Relaxed structures from a DFT study of an O vacancy near the interface of amorphous SiO2 on amorphous InGaZnO4 (model 2)

They can include metastable forms and reference structures, such as a clean host or a free molecule. Learned potentials proposed many of the starting structures, and made any amorphous part.

A periodic cell (Ga40In40O299Si70Zn40, charge +1, net moment 1 μB), relaxed in HSE06:
489
Lattice="11 11 0 -11 11 0 0 0 26.7144" pbc="T T T"
In -2.685 5.7 0.061
O -7.522 9.034 0.123
In -0.046 9.041 0.076
O 3.517 9.043 0.074
O 6.95 12.384 0.133
In 0.004 20.038 0.076
Zn 9.027 12.137 0.221
O -4.033 12.538 0.171
Zn -1.982 12.201 0.254
In -2.403 16.951 0.347
O -3.751 3.876 0.528
O -3.646 15.06 0.465
Zn -0.303 3.518 0.64
O 6.91 9.395 0.648
O 6.716 6.813 0.687
O -4.298 6.897 0.758
Zn 5.863 11.007 0.806
Zn -0.231 14.475 0.817
O -4.215 9.486 0.864
Zn -5.112 11.184 0.914
O 9.738 10.504 0.986
O -1.264 10.578 0.984
Ga -8.46 10.519 1.11
Ga 2.541 10.534 1.062
Zn 2.662 7.563 1.193
Zn 2.646 18.557 1.239
O -1.335 18.75 1.249
O -1.259 7.877 1.352
Zn 2.337 2.564 1.746
O 3.975 6.269 1.694
O 4.253 10.983 1.736
O 3.94 17.256 1.728
O -1.503 2.371 1.755
O 1.456 9.185 1.766
O -6.761 11.021 1.772
O -1.514 13.39 1.843
Zn 2.406 13.553 1.807
O 1.423 20.176 1.816
O 0.986 4.065 2.041
O -1.956 5.335 2.059
In 8.436 9.249 2.235
O -9.362 11.847 2.16
O 1.658 11.849 2.155
O 1.047 15.048 2.181
In -2.539 9.256 2.264
O -1.882 16.325 2.266
Zn -0.435 0.738 2.446
Zn -0.306 6.569 2.351
Zn -0.439 11.724 2.469
Zn -0.326 17.64 2.516
In -3.094 3.427 2.598
In 5.731 6.632 2.594
In -5.289 6.652 2.606
In -3.095 14.456 2.638
O 1.498 6.848 2.911
O -7.462 14.365 2.949
O 3.6 14.376 2.984
O 1.485 17.863 2.973
In 2.846 5.272 3.189
In 2.831 16.259 3.225
O 7.459 7.64 3.412
O -3.55 7.651 3.45
Ga 4.571 10.276 3.44
O -4.393 13.039 3.396
O 6.627 13.029 3.413
Ga -6.43 10.286 3.463
O -2.072 10.817 3.544
O 8.943 10.792 3.523
O -4.247 5.079 3.645
Ga 1.648 8.599 3.608
O -7.453 8.778 3.716
O 3.541 8.773 3.699
O 6.384 10.187 3.678
O -4.243 16.072 3.672
Ga 1.661 19.618 3.661
In 0.084 3.627 3.847
Ga -2.518 5.993 3.804
O -4.634 10.212 3.763
Zn -6.199 13.417 4.027
In 0.086 14.608 3.957
Ga -2.531 16.978 3.962
Zn 4.841 13.413 4.06
O 0.154 1.647 4.223
O 0.166 12.619 4.245
Zn -9.084 11.842 4.295
Zn 1.924 11.807 4.281
O -1.849 4.056 4.373
O 4.444 6.269 4.408
O -0.93 6.702 4.401
Ga -3.638 11.683 4.436
Ga 7.374 11.661 4.416
O 4.435 17.268 4.433
O -7.131 11.636 4.505
O 3.879 11.624 4.487
O -1.846 15.069 4.483
O -0.97 17.785 4.512
O 0.927 10.002 4.599
O 0.931 21.027 4.632
O 1.549 4.665 5.073
Zn -4.113 8.691 5.119
Zn 6.894 8.694 5.094
Zn 10.093 11.095 5.149
O 1.558 15.678 5.13
Zn -0.928 11.09 5.166
Ga 5.741 16.155 5.336
Ga 3.723 7.728 5.445
Ga -5.289 16.152 5.359
Ga -7.277 7.724 5.476
O 1.8 7.782 5.527
O 8.634 12.333 5.64
O -6.452 14.67 5.588
O 4.58 14.668 5.629
O 1.799 18.802 5.56
O -2.378 12.346 5.664
O 5.05 9.016 5.936
O -5.964 9.017 5.974
Ga 2.759 3.64 6.141
In 0.244 6.366 6.108
O -4.36 6.725 6.136
O 6.678 6.726 6.1
O -2.683 9.57 6.103
O 8.312 9.564 6.093
O 6.178 11.957 6.227
Ga 2.787 14.645 6.17
In 0.248 17.384 6.177
O -4.83 11.97 6.256
O -8.669 12.834 6.26
O 2.358 12.835 6.267
In -1.985 3.241 6.387
O -3.942 4.224 6.4
Ga 1.11 9.486 6.45
O -3.978 15.23 6.436
In -6.68 11.064 6.526
In 4.323 11.068 6.513
In -1.997 14.236 6.461
Ga 1.103 20.503 6.483
O 0.024 10.981 6.911
O 0 21.987 6.927
O 3.989 6.685 7.019
O -1.446 5.315 7.079
O -1.453 16.314 7.134
O 3.959 17.698 7.055
O 2.719 9.879 7.246
Ga -3.257 5.792 7.318
O -8.295 9.898 7.28
Zn -3.151 11.379 7.298
Zn 7.864 11.392 7.288
Zn -4.852 13.685 7.298
Zn 6.155 13.696 7.27
Ga -3.267 16.795 7.338
Ga 0.879 1.512 7.412
O -0.136 3.033 7.373
O -0.124 8.335 7.425
Ga 0.898 12.504 7.408
O -0.121 14.027 7.396
Zn -5.434 7.744 7.506
Zn 5.577 7.762 7.474
O -0.127 19.34 7.455
Ga -1.947 8.836 7.579
Ga -1.956 19.84 7.578
O 2.816 4.14 7.893
O 2.806 15.138 7.923
O 8.043 13.277 8.127
O 1.057 6.108 8.155
O -2.962 13.271 8.16
O 1.055 17.111 8.2
O -2.783 7.391 8.334
O -2.802 18.403 8.345
Ga 2.965 5.98 8.356
Ga 2.96 16.977 8.39
Zn -0.071 4.542 8.602
O -6.587 11.628 8.597
O 4.415 11.626 8.583
Zn -0.042 15.522 8.648
O -2.626 10.114 8.785
O 8.372 10.123 8.779
Zn -7.677 13.534 8.888
Zn 3.327 13.524 8.893
O 5.428 8.76 9.036
O -5.603 14.079 9.024
O 5.402 14.079 9.006
O -3.828 5.268 9.059
O -5.572 8.756 9.059
O -9.357 12.485 9.084
O 1.651 12.468 9.086
O -3.825 16.267 9.078
Ga 0.647 7.824 9.22
In -7.447 9.714 9.187
In 3.549 9.713 9.167
Ga 0.649 18.835 9.254
O 2.559 7.75 9.527
O 2.558 18.757 9.566
Ga -2.405 2.7 9.811
O 4.156 5.774 9.808
Ga -2.311 6.194 9.819
Ga -2.399 13.703 9.838
O 4.155 16.771 9.831
Ga -2.309 17.194 9.827
Ga -5.36 15.667 9.928
Ga 5.643 15.665 9.918
O 0.485 9.576 10.032
Zn -1.183 10.577 10.034
Zn 9.812 10.581 10.037
O -1.52 4.394 10.123
O -1.517 15.396 10.145
O 0.483 20.582 10.062
O -1.046 1.515 10.173
O -0.695 7.086 10.222
O -1.041 12.512 10.184
O -0.702 18.092 10.239
In -3.975 8.978 10.309
In 7.021 8.974 10.296
In -5.726 12.36 10.42
In 5.288 12.362 10.402
Ga 0.681 1.996 10.538
Ga 0.689 12.992 10.536
O 1.037 3.793 10.899
O -7.306 13.644 10.863
O 3.708 13.647 10.864
O 1.046 14.795 10.886
O 3.462 10.56 11.047
Ga 3.673 7.076 11.136
O -7.53 10.565 11.068
O -3.649 13.164 11.115
O 7.35 13.156 11.102
O -3.146 7.146 11.176
O -3.148 18.148 11.18
Ga 3.674 18.079 11.163
O 6.079 10.647 11.287
O -4.914 10.651 11.297
O -2.295 9.746 11.53
O 8.698 9.746 11.526
Ga 2.734 3.898 11.694
In 1.547 10.102 11.734
Ga 2.744 14.901 11.694
O 5.925 15.759 11.741
In -9.447 10.113 11.757
O -5.085 15.763 11.753
Zn -0.436 4.668 11.918
O -5.726 7.871 11.889
O 5.267 7.873 11.87
Zn -0.419 15.682 11.923
O 0.907 1.1 12.115
O 0.919 12.094 12.11
O 2.987 5.672 12.248
In -1.367 7.952 12.245
O 2.673 8.252 12.264
O 2.981 16.674 12.264
In -1.369 18.961 12.252
O 2.683 19.262 12.301
In -3.389 11.408 12.444
In 7.595 11.4 12.448
In 4.36 9.642 12.743
Zn -4.09 14.402 12.683
Zn 6.905 14.392 12.676
O -0.25 6.311 12.826
In -4.331 6.425 12.773
In -6.63 9.642 12.763
O -0.244 17.324 12.838
In -4.339 17.438 12.77
Zn 1.438 7.039 13.172
Zn 1.435 18.064 13.213
O 0.283 9.06 13.286
O 0.288 20.063 13.314
O 2.614 3.418 13.466
O -4.814 12.835 13.491
O 6.17 12.835 13.492
O 2.604 14.418 13.465
O -0.671 3.438 13.613
O -2.929 4.716 13.552
O -0.668 14.449 13.605
O -2.932 15.726 13.565
O -2.852 7.572 13.832
O -8.582 10.496 13.804
O 2.424 10.465 13.789
O -2.87 18.6 13.828
In 0.96 2.111 13.897
O 8.925 11.646 13.886
O -2.059 11.684 13.877
In 0.953 13.108 13.889
O -5.419 10.478 14.176
O 5.565 10.481 14.162
In 3.464 5.095 14.273
In 3.449 16.091 14.29
O -5.727 6.211 14.42
O 5.267 6.238 14.418
Si 1.116 9.845 14.471
Si 1.119 20.862 14.493
Si -1.837 4.065 14.582
Si -1.825 15.079 14.581
Si -5.389 11.986 14.753
Si 5.592 11.984 14.753
O -10.857 11.066 15.012
O 0.151 11.059 14.987
O 2.158 6.504 15.072
O 2.172 17.519 15.114
Si 9.506 10.945 15.179
Si -1.485 10.951 15.157
O -6.833 12.546 15.234
O 4.147 12.534 15.251
O -2.702 2.99 15.437
Si -2.83 8.078 15.367
O 9.003 9.439 15.4
O -2.014 9.455 15.356
Si -2.866 19.095 15.366
O -2.67 14.01 15.464
O -6.961 8.241 15.613
O 3.998 8.245 15.615
O 1.651 2.461 15.74
Si -5.701 7.227 15.714
Si 5.278 7.26 15.71
O 1.407 8.905 15.744
O 1.627 13.446 15.738
O -1.119 16.003 15.735
O -1.148 4.972 15.757
O -4.392 8.124 15.819
O 6.568 8.188 15.793
O 1.442 19.928 15.762
Si 2.497 7.766 16.045
O -4.4 12.132 16.041
O 6.58 12.122 16.043
Si -7.823 13.424 16.134
Si 3.149 13.407 16.148
Si 2.535 18.793 16.068
O 3.889 3.999 16.16
O 3.853 14.983 16.17
O -2.132 7.19 16.501
O -1.82 11.747 16.513
O 9.159 11.752 16.524
Si -3.014 12.826 16.499
Si 7.962 12.828 16.498
O -2.246 18.153 16.499
O -5.93 6.216 16.958
O 5.076 6.249 16.958
Si -1.605 5.791 17.077
Si -1.578 16.812 17.058
Si 4.68 4.757 17.418
Si 4.625 15.745 17.437
O 2.524 7.501 17.621
O -7.803 12.97 17.67
O 3.147 12.96 17.689
O 2.586 18.58 17.654
O -5.014 14.942 17.797
O -2.772 5.036 17.903
O 5.889 14.895 17.874
O -3.048 13.372 18.018
O 7.927 13.401 18.006
O -2.632 15.995 17.969
O -0.393 17.247 18.072
O -0.439 6.109 18.152
O 0.78 0.81 18.42
O 0.742 11.757 18.393
Si -3.626 3.818 18.517
Si -3.567 14.806 18.507
O 3.705 4.801 18.676
O 3.604 15.85 18.656
Si -8.945 12.793 18.786
Si 1.996 12.753 18.794
Si 2.56 7.9 19.185
O -1.148 9.727 19.209
Si 2.593 18.96 19.222
O -1.092 20.819 19.247
O 1.428 3.199 19.27
O 1.361 14.152 19.295
O 2.975 9.434 19.45
O -7.969 9.479 19.53
Si -0.161 11.003 19.522
Si 10.887 11.093 19.575
Si -0.132 17.607 19.63
Si -0.147 6.507 19.699
O 1.119 7.5 19.768
O 1.12 18.605 19.762
O 3.645 7.036 19.992
O -8.067 12.11 19.963
O 2.861 12.057 19.976
O 3.618 18.045 20.047
O -3.66 3.863 20.125
O -3.658 14.85 20.116
Si 3.813 5.454 20.159
Si 3.768 16.453 20.157
O -1.1 12.079 20.306
O -1.337 18.459 20.338
O -1.065 1.159 20.361
O -1.335 7.375 20.39
O 0.124 16.204 20.418
O 0.134 5.129 20.518
Si -1.74 8.932 20.541
Si 2.53 10.576 20.517
O 0.934 10.466 20.6
Si -8.412 10.655 20.559
Si 1.218 15.022 20.648
Si -1.705 20.032 20.566
Si 1.28 3.99 20.67
O -10.011 10.565 20.653
O 5.224 16.226 20.734
O 5.263 5.275 20.784
O -3.331 8.986 20.911
O 7.701 9.115 20.907
O 2.669 4.746 21.039
O 2.621 15.739 21.032
Si -4.509 15.435 21.357
Si 6.47 15.445 21.362
Si -1.634 11.505 21.73
O 1.018 2.869 21.804
O -1.208 9.904 21.776
O 9.827 9.99 21.82
O -3.252 11.469 21.83
Si 9.42 11.604 21.801
O 0.856 13.995 21.837
O 3.155 10.451 21.975
O -7.787 10.597 22.02
O 7.805 11.556 21.953
O -3.683 5.479 22.232
Si -3.774 9.948 22.172
O 5.648 9.947 22.234
Si 7.241 10.033 22.195
O -3.621 16.45 22.243
O -5.366 9.851 22.288
O -5.11 14.243 22.254
O 5.862 14.247 22.254
Si -2.167 16.974 22.715
O -0.995 12.393 22.898
O -0.917 1.501 22.957
Si -6.556 10.63 23.039
Si 4.392 10.625 22.973
O -2.052 18.562 22.99
Si 0.492 2.268 23.196
Si 0.274 13.344 23.182
O -1.444 4.913 23.418
O -2.167 7.348 23.386
O 4.804 12.13 23.356
Si -2.776 5.845 23.514
O -6 12.089 23.461
Si -5.643 13.644 23.637
Si 5.285 13.639 23.61
O 7.767 9.646 23.702
O -3.171 9.668 23.66
O -9.579 12.239 24.05
O 1.33 12.499 24.076
O -0.197 14.539 24.127
O 0.464 3.478 24.245
O -7.018 14.346 24.185
O 3.959 14.405 24.197
O -1.912 16.419 24.244
O 0.858 6.002 24.275
O 3.964 9.902 24.338
Si -2.16 19.566 24.268
Si -2.147 8.628 24.376
O -7.075 9.916 24.378
O 0.812 16.913 24.369
Si -0.278 4.869 24.506
O 3.114 7.375 24.709
O 6.439 13.77 24.75
O 3.111 18.386 24.74
O -4.49 13.951 24.753
Si -0.448 15.964 24.758
O -3.513 5.61 24.901
O -0.727 9.158 24.858
O -0.807 20.077 24.901
Si 3.961 8.624 25.305
Si 1.998 6.384 25.35
O 5.509 8.139 25.387
Si -7.038 8.642 25.356
Si 2 17.388 25.382
O -5.474 8.242 25.473
O -2.941 18.75 25.514
Si 1.24 1.297 25.673
Si 3.489 3.56 25.709
Si 1.215 12.381 25.697
Si 3.486 14.581 25.729
O -2.877 8.152 25.773
O 2.755 4.99 25.853
O 2.774 16.021 25.898
O -0.823 4.891 26.051
O -0.18 1.838 26.219
O 1.579 10.903 26.214
O -9.459 10.825 26.266
O -0.189 12.914 26.28
O -8.572 13.387 26.264
O 2.377 13.469 26.291
Si 6.724 8.094 26.403
Si 6.358 13.852 26.37
Si -4.584 14.013 26.378
O -0.705 15.946 26.36
Si -4.289 8.226 26.542
O 1.283 7.149 26.576
O 1.274 18.182 26.585
O 4.772 14.201 26.672
O -6.191 14.299 26.66

A periodic cell (Ga40In40O299Si70Zn40), relaxed in HSE06:
489
Lattice="11 11 0 -11 11 0 0 0 26.7144" pbc="T T T"
In -2.681 5.631 0.043
O -4.11 12.296 0.036
O 1.3 17.947 0.015
In 0.007 9.002 0.073
O -7.497 9.067 0.129
O 3.545 9.055 0.112
O 6.934 12.337 0.122
In -0.034 20.107 0.089
Zn -2.043 12.049 0.166
Zn 8.964 12.144 0.201
O -3.83 14.814 0.439
O -3.805 3.844 0.526
Zn -0.326 3.482 0.628
O 6.736 6.78 0.641
Zn -0.382 14.386 0.586
O -4.273 6.834 0.737
O -4.177 9.396 0.932
O 6.787 9.361 0.974
O -1.256 10.506 0.977
O 9.7 10.566 0.983
Zn -5.144 11.039 0.984
Zn 5.878 11.041 0.978
Ga -8.481 10.536 1.118
Ga 2.539 10.528 1.095
Zn 2.705 7.574 1.235
Zn 2.703 18.604 1.274
O -1.192 7.823 1.356
O -1.1 18.895 1.401
O -1.542 2.378 1.742
Zn 2.288 2.593 1.747
O 4.02 6.274 1.703
O -1.596 13.309 1.685
Zn 2.278 13.613 1.695
Zn -0.074 17.277 1.674
O 3.998 17.287 1.734
O 1.475 9.17 1.807
O -6.8 11.006 1.819
O 4.217 11.007 1.809
O 1.461 20.166 1.801
O 0.882 15.097 1.94
O -1.948 16.326 1.923
O 0.931 4.079 2.03
O -1.967 5.307 2.048
O -9.411 11.868 2.134
O 1.61 11.875 2.103
Zn -0.241 6.474 2.3
In -2.459 9.203 2.275
In 8.565 9.205 2.292
Zn -0.475 11.747 2.413
Zn -0.498 0.77 2.454
In 5.806 6.65 2.547
In -3.111 3.424 2.611
In -5.234 6.672 2.61
In -3.075 14.485 2.568
O 1.532 6.824 2.93
O -7.491 14.366 2.94
O 1.421 17.769 2.917
O 3.428 14.374 2.974
In 2.921 5.296 3.226
O -4.39 13.056 3.347
In 2.889 16.327 3.259
O 7.492 7.665 3.402
O 6.571 13.034 3.39
O -3.509 7.648 3.467
Ga -6.486 10.249 3.511
Ga 4.547 10.271 3.499
O -2.08 10.81 3.53
O 8.918 10.833 3.537
Ga 1.627 8.584 3.635
O -4.177 16.106 3.609
Ga 1.523 19.515 3.63
O -4.232 5.084 3.657
O -7.542 8.759 3.728
O 3.518 8.773 3.737
Ga -2.35 17.059 3.662
Ga -2.483 5.979 3.8
O -4.674 10.22 3.753
O 6.342 10.209 3.787
In 0.149 14.665 3.834
In 0.111 3.645 3.879
Zn -6.197 13.418 3.99
Zn 4.761 13.432 3.993
O 0.163 1.66 4.245
Zn -9.118 11.779 4.219
Zn 1.898 11.821 4.214
O 0.162 12.672 4.185
O -1.783 15.095 4.333
O -1.843 4.052 4.378
O 4.484 6.298 4.411
O -0.888 6.671 4.387
Ga -3.652 11.695 4.383
Ga 7.334 11.681 4.43
O 4.463 17.308 4.436
O -7.18 11.647 4.492
O 3.833 11.65 4.495
O 0.907 10.019 4.598
O -1.026 17.854 4.598
O 0.872 20.991 4.596
O 1.58 4.667 5.093
Zn -4.13 8.72 5.115
Zn 6.898 8.674 5.108
Zn -0.919 11.142 5.131
O 1.572 15.673 5.09
Zn 10.063 11.109 5.156
Ga -5.206 16.171 5.282
Ga 5.744 16.17 5.341
Ga 3.724 7.743 5.455
Ga -7.312 7.764 5.462
O 1.779 7.801 5.537
O -6.415 14.7 5.545
O 1.76 18.786 5.542
O -2.397 12.371 5.612
O 8.599 12.359 5.642
O 4.556 14.698 5.559
O -5.989 9.055 5.949
O 5.023 9.046 5.971
Ga 2.813 3.654 6.148
In 0.254 6.371 6.117
O 6.629 6.752 6.143
O -2.708 9.589 6.115
O 8.29 9.6 6.117
In 0.204 17.382 6.148
O -4.366 6.745 6.151
O -4.857 11.997 6.242
Ga 2.779 14.649 6.152
O 6.145 11.99 6.264
O -8.594 12.844 6.331
O 2.372 12.84 6.299
In -1.991 3.252 6.394
O -3.958 4.24 6.419
In -1.973 14.271 6.356
O -3.935 15.242 6.382
Ga 1.088 9.51 6.452
In -6.734 11.14 6.525
In 4.28 11.106 6.523
Ga 1.085 20.5 6.453
O -10.987 11.011 6.906
O -0.004 11.009 6.895
O 3.932 6.733 7.042
O 3.933 17.738 7.042
O -1.456 5.324 7.082
O -1.463 16.295 7.153
Ga -3.266 5.811 7.332
O -8.31 9.899 7.26
O 2.68 9.913 7.272
Zn -3.161 11.403 7.262
Zn 7.835 11.391 7.285
Zn -4.827 13.72 7.268
Zn 6.163 13.704 7.292
Ga -3.265 16.813 7.312
Ga 0.899 1.525 7.408
O -0.127 3.042 7.36
O -0.136 8.357 7.441
Ga 0.888 12.518 7.405
O -0.125 14.039 7.355
Zn -5.46 7.783 7.482
Zn 5.545 7.77 7.492
O -0.132 19.367 7.469
Ga -1.96 8.857 7.584
Ga -1.958 19.851 7.577
O 2.834 4.16 7.9
O 2.832 15.154 7.903
O -2.943 13.288 8.114
O 8.055 13.285 8.137
O 1.041 6.117 8.168
O 1.041 17.113 8.181
O -2.791 18.411 8.345
Ga 2.95 5.993 8.374
O -2.778 7.405 8.35
Ga 2.948 16.991 8.373
Zn -0.083 4.548 8.592
O -6.601 11.631 8.608
O 4.396 11.636 8.605
Zn -0.09 15.537 8.606
O -2.641 10.136 8.788
O 8.367 10.131 8.792
Zn -7.679 13.541 8.886
Zn 3.315 13.534 8.887
O -5.592 14.087 9.002
O 5.405 14.088 9.021
O -3.82 5.275 9.075
O -5.581 8.76 9.06
O 5.411 8.752 9.068
O -9.365 12.498 9.097
O 1.629 12.492 9.091
O -3.836 16.281 9.057
Ga 0.638 7.84 9.229
In -7.46 9.717 9.171
In 3.538 9.718 9.175
Ga 0.637 18.838 9.24
O 2.545 7.756 9.552
O 2.547 18.76 9.557
Ga -2.398 2.71 9.818
O 4.148 5.778 9.824
Ga -2.306 6.205 9.829
Ga -2.411 13.709 9.801
O 4.158 16.788 9.816
Ga -2.318 17.199 9.817
Ga -5.362 15.674 9.916
Ga 5.641 15.678 9.924
Zn -1.189 10.588 10.03
Zn 9.817 10.587 10.034
O -1.508 4.403 10.128
O 0.478 9.589 10.05
O -1.531 15.399 10.144
O 0.48 20.585 10.067
O -1.047 1.522 10.203
O -0.693 7.095 10.243
O -1.059 12.522 10.19
O -0.705 18.092 10.24
In -3.977 8.989 10.302
In 7.031 8.985 10.288
In -5.711 12.367 10.402
In 5.279 12.369 10.41
Ga 0.67 12.999 10.545
Ga 0.683 2.002 10.556
O 1.05 3.793 10.928
O -7.283 13.66 10.86
O 3.698 13.653 10.862
O 1.03 14.792 10.918
O -7.532 10.56 11.062
O 3.458 10.562 11.064
O -3.653 13.167 11.099
O 7.355 13.169 11.106
Ga 3.671 7.08 11.152
O -3.144 7.159 11.186
Ga 3.676 18.086 11.151
O -3.152 18.153 11.18
O -4.913 10.659 11.308
O 6.085 10.656 11.288
O 8.705 9.748 11.53
O -2.294 9.756 11.534
Ga 2.753 3.901 11.705
Ga 2.731 14.899 11.697
O -5.073 15.767 11.745
In -9.443 10.109 11.756
In 1.543 10.107 11.754
O 5.926 15.768 11.751
Zn -0.422 4.682 11.923
O -5.726 7.877 11.891
O 5.263 7.869 11.898
Zn -0.443 15.678 11.927
O 0.923 1.101 12.129
O 0.9 12.096 12.12
In -1.367 18.959 12.246
O 2.99 5.675 12.269
In -1.365 7.964 12.255
O 2.67 8.258 12.284
O 2.988 16.673 12.254
O 2.685 19.259 12.293
In -3.373 11.421 12.441
In 7.615 11.411 12.433
In 4.365 9.644 12.749
Zn -4.087 14.404 12.676
Zn 6.916 14.403 12.678
O -0.252 6.319 12.844
In -4.33 6.44 12.776
In -6.619 9.656 12.756
O -0.25 17.319 12.84
In -4.334 17.439 12.776
Zn 1.44 7.039 13.188
Zn 1.437 18.051 13.187
O 0.277 9.064 13.312
O 0.294 20.062 13.312
O 2.642 3.413 13.478
O -4.784 12.836 13.51
O 6.195 12.833 13.488
O 2.606 14.417 13.47
O -0.651 3.448 13.625
O -2.918 4.722 13.563
O -0.679 14.45 13.636
O -2.939 15.72 13.587
O -2.856 7.59 13.843
O -8.566 10.482 13.809
O 2.414 10.478 13.807
O -2.852 18.579 13.842
In 0.979 2.117 13.907
O 8.938 11.643 13.883
O -2.06 11.681 13.9
In 0.946 13.114 13.895
O -5.424 10.485 14.192
O 5.573 10.476 14.167
In 3.478 5.092 14.291
In 3.463 16.09 14.276
O -5.722 6.215 14.426
O 5.283 6.223 14.438
Si 1.113 9.85 14.495
Si 1.13 20.852 14.492
Si -1.822 4.072 14.59
Si -1.837 15.078 14.613
Si 5.61 11.981 14.745
Si -5.375 11.992 14.769
O -10.84 11.061 15.011
O 0.144 11.054 15.025
O 2.169 6.501 15.084
O 2.166 17.505 15.081
Si 9.522 10.936 15.17
Si -1.494 10.961 15.19
O 4.163 12.541 15.22
O -6.82 12.567 15.235
O -2.68 2.988 15.44
Si -2.84 8.088 15.38
O 9.02 9.431 15.393
O -2.027 9.465 15.395
Si -2.839 19.08 15.379
O -2.687 14.018 15.502
O -6.972 8.223 15.638
O 4.021 8.231 15.638
Si -5.702 7.224 15.727
Si 5.301 7.245 15.73
O 1.639 13.44 15.739
O 1.665 2.471 15.753
O -1.138 4.979 15.77
O -4.402 8.134 15.83
O 6.594 8.169 15.809
O 1.429 8.904 15.762
O -1.133 15.994 15.775
O 1.44 19.913 15.763
O 6.593 12.122 16.04
Si 2.516 7.761 16.057
O -4.406 12.139 16.076
Si 3.166 13.402 16.127
Si 2.519 18.761 16.057
O 3.898 4.003 16.198
Si -7.808 13.428 16.15
O 3.868 14.978 16.159
O -2.15 7.187 16.508
O 9.173 11.739 16.518
O -1.829 11.763 16.544
Si -3.025 12.841 16.547
Si 7.98 12.819 16.491
O -2.203 18.165 16.528
O -5.909 6.202 16.966
O 5.111 6.236 16.983
Si -1.602 5.798 17.088
Si -1.584 16.804 17.103
Si 4.652 15.724 17.427
Si 4.686 4.758 17.461
O 2.544 7.477 17.632
O 2.541 18.484 17.632
O -7.787 12.948 17.679
O 3.186 12.927 17.658
O 5.921 14.87 17.843
O -2.754 5.025 17.918
O -5.033 14.925 17.886
O 7.957 13.384 18.002
O -2.675 16.013 17.996
O -3.053 13.39 18.071
O -0.405 17.189 18.141
O -0.447 6.142 18.167
O -10.209 11.784 18.396
O 0.772 11.753 18.407
Si -3.605 3.796 18.51
Si -3.576 14.821 18.585
O 3.709 4.829 18.716
O 3.647 15.805 18.659
Si 2.041 12.744 18.772
Si -8.936 12.76 18.787
Si 2.577 7.896 19.191
O 1.419 14.158 19.243
Si 2.597 18.887 19.194
O -1.088 20.759 19.216
O 1.457 3.174 19.274
O -1.098 9.741 19.252
O -7.988 9.425 19.434
O 2.979 9.439 19.419
Si 10.89 11.041 19.532
Si -0.123 11.025 19.559
Si -0.134 6.519 19.715
Si -0.117 17.527 19.704
O 1.137 7.503 19.777
O 1.164 18.495 19.801
O 3.655 7.051 20.029
O -8.068 12.05 19.959
O 2.916 12.057 19.953
O 3.676 18.018 20.004
O -3.649 3.826 20.117
Si 3.828 5.468 20.205
O -3.646 14.906 20.201
Si 3.803 16.426 20.152
O -1.054 1.117 20.311
O -1.072 12.102 20.33
O -1.295 7.4 20.441
O -1.278 18.413 20.423
O 0.151 5.122 20.503
Si -8.415 10.574 20.5
Si 2.579 10.582 20.503
O 0.128 16.113 20.478
Si -1.688 8.963 20.593
O -10.012 10.494 20.6
O 0.983 10.504 20.636
Si 1.266 14.962 20.637
Si -1.671 19.979 20.556
Si 1.294 3.979 20.667
O 5.251 16.201 20.75
O 5.271 5.301 20.854
O 7.739 9.024 20.916
O -3.278 9.026 20.95
O 2.647 15.725 21.024
O 2.674 4.742 21.06
Si 6.496 15.407 21.362
Si -4.548 15.401 21.456
Si 9.411 11.575 21.748
O 1.015 2.85 21.787
O -1.165 9.959 21.821
O 9.849 9.969 21.788
Si -1.599 11.564 21.772
O 0.996 13.829 21.757
O -7.782 10.425 21.947
O 3.247 10.427 21.934
O -3.217 11.508 21.886
O 7.792 11.507 21.851
O -3.637 5.436 22.217
Si -3.731 9.978 22.215
Si 7.289 9.976 22.18
O -5.243 14.138 22.187
O 5.89 14.206 22.249
O -5.321 9.836 22.306
O 5.703 9.815 22.289
O -3.754 16.281 22.545
O -0.964 1.512 22.896
O -0.96 12.505 22.912
Si -6.592 10.526 23.003
Si 4.448 10.546 22.979
Si 0.479 13.215 23.149
Si 0.457 2.249 23.169
O 4.918 12.039 23.345
O -1.376 4.972 23.398
O -2.2 7.371 23.359
O -6.152 12.017 23.429
O -1.359 15.924 23.44
O -2.26 18.316 23.431
Si -2.744 5.846 23.495
Si -5.766 13.56 23.582
Si 5.323 13.568 23.596
O -3.133 9.701 23.704
O 7.912 9.699 23.659
Si -2.719 16.782 23.688
O 1.372 12.144 23.989
O -9.654 12.185 24.024
O -7.115 14.295 24.15
O 0.464 3.461 24.218
O 3.954 14.274 24.159
O 0.527 14.429 24.198
O 0.942 5.978 24.303
O -7.122 9.791 24.321
O 3.934 9.847 24.326
O 0.968 16.954 24.335
Si -2.124 8.621 24.385
Si -2.115 19.627 24.39
Si -0.228 4.873 24.502
Si -0.173 15.824 24.517
O -4.598 13.826 24.696
O 6.456 13.756 24.748
O 3.237 7.308 24.803
O -0.659 20.075 24.837
O -3.48 5.584 24.876
O -0.689 9.11 24.852
O 3.199 18.278 24.905
Si 2.071 6.347 25.4
Si -7.002 8.605 25.392
Si 4.024 8.621 25.359
O -5.422 8.28 25.494
O 5.604 8.267 25.46
Si 2.071 17.27 25.477
Si 1.15 1.253 25.647
Si 1.177 12.198 25.616
Si 3.409 3.464 25.685
Si 3.457 14.415 25.686
O -2.837 8.129 25.784
O 8.164 8.203 25.795
O 2.778 4.929 25.901
O 2.794 15.859 25.925
O -0.797 4.878 26.038
O -0.751 15.824 26.043
O -0.256 12.746 26.12
O -0.271 1.814 26.163
O 2.304 2.355 26.239
O 1.525 10.756 26.242
O 2.344 13.295 26.211
O -9.507 10.803 26.27
Si -4.714 13.757 26.32
Si 6.335 13.797 26.366
In -2.854 16.515 26.357
O 1.337 7.12 26.607
Si -4.242 8.186 26.56
Si 6.758 8.193 26.566
O -6.303 14.052 26.621
O 4.732 14.048 26.651
